Relaxed structures: β-Al0.75Ga1.25O3/β-Al1.25In0.25Ga0.5O3 on β-Al1.5Ga0.5O3(−201)

Each layer is strained to the substrate's lattice, and an alloy is one ordered cell. In a superlattice, the layers' middles were held while the interfaces relaxed.

A superlattice of the two layers (Al24Ga21In3O72), relaxed in r2SCAN:
120
Lattice="14.3252 0 0 0 2.942 0 5.8546 0 28.1802" pbc="T T T"
Al 4.879 0 0.008
O 12.662 0 0.949
O 10.376 1.471 0.938
O 3.193 0 0.955
O 5.536 1.471 0.966
O 8.051 0 1.166
O 0.87 1.471 1.243
Ga 14.277 0 1.821
Ga 7.168 1.471 1.799
Ga 3.311 0 2.814
Ga 10.553 1.471 2.809
O 9.668 0 3.441
O 2.465 1.471 3.491
O 4.976 0 3.59
O 14.458 0 3.696
O 7.365 1.471 3.663
O 12.175 1.471 3.667
Ga 5.616 1.471 4.643
Al 8.277 0 4.676
Al 12.801 0 4.659
Al 1.058 1.471 4.695
O 1.68 0 5.684
O 6.613 0 5.676
O 8.904 1.471 5.654
O 13.729 1.471 5.664
O 11.412 0 5.876
O 4.184 1.471 5.929
Ga 3.291 0 6.537
Ga 10.524 1.471 6.495
Ga 6.695 0 7.531
Ga 13.918 1.471 7.526
O 13.034 0 8.142
O 5.821 1.471 8.166
O 8.356 0 8.283
O 3.499 0 8.39
O 10.731 1.471 8.351
O 15.55 1.471 8.354
Al 11.62 0 9.333
Al 4.416 1.471 9.342
Ga 8.989 1.471 9.342
Al 16.165 0 9.357
O 9.966 0 10.346
O 2.771 1.471 10.294
O 12.234 1.471 10.319
O 5.02 0 10.381
O 14.778 0 10.564
O 7.528 1.471 10.584
Ga 13.853 1.471 11.124
Ga 6.654 0 11.218
Ga 3.132 1.471 12.104
Ga 10.047 0 12.197
O 16.598 0 12.722
O 9.175 1.471 12.814
O 4.7 1.471 13.017
O 13.901 1.471 12.967
O 6.923 0 13.06
O 11.63 0 13.066
Al 5.279 0 14.027
In 15.002 0 14.044
Al 7.832 1.471 14.043
Ga 12.219 1.471 14.139
O 6.18 1.471 14.986
O 8.435 0 15.073
O 3.871 0 15.236
O 13.143 0 15.202
O 15.629 1.471 15.347
O 10.741 1.471 15.362
Al 9.985 0 15.924
Ga 17.337 1.471 15.898
Ga 6.483 1.471 16.808
Al 13.406 0 16.984
O 5.598 0 17.408
O 12.599 1.471 17.501
O 10.285 0 17.699
O 8.061 1.471 17.696
O 17.222 1.471 17.733
O 14.909 0 17.879
Al 8.66 0 18.707
Al 11.213 1.471 18.686
In 4.03 0 18.785
Al 15.555 1.471 18.833
O 9.559 1.471 19.647
O 11.823 0 19.732
O 7.244 0 19.911
O 16.462 0 19.874
O 4.687 1.471 20.065
O 14.156 1.471 20.053
Al 13.38 0 20.594
Ga 6.404 1.471 20.6
Ga 9.845 1.471 21.48
Al 16.752 0 21.661
O 8.951 0 22.087
O 15.963 1.471 22.211
O 13.644 0 22.394
O 6.267 1.471 22.438
O 11.406 1.471 22.405
O 18.26 0 22.578
Al 12.022 0 23.401
Al 14.583 1.471 23.43
In 7.41 0 23.521
Al 18.91 1.471 23.528
O 15.209 0 24.431
O 12.917 1.471 24.414
O 5.512 0 24.597
O 10.614 0 24.614
O 8.097 1.471 24.787
O 17.535 1.471 24.787
Al 16.742 0 25.311
Ga 9.814 1.471 25.349
Ga 13.039 1.471 26.295
Al 5.794 0 26.388
O 12.119 0 26.909
O 19.326 1.471 26.952
O 16.944 0 27.122
O 14.659 1.471 27.142
O 7.369 0 27.213
O 9.805 1.471 27.202
Al 15.304 0 28.134
Al 8.071 1.471 28.133
Al 17.89 1.471 28.125
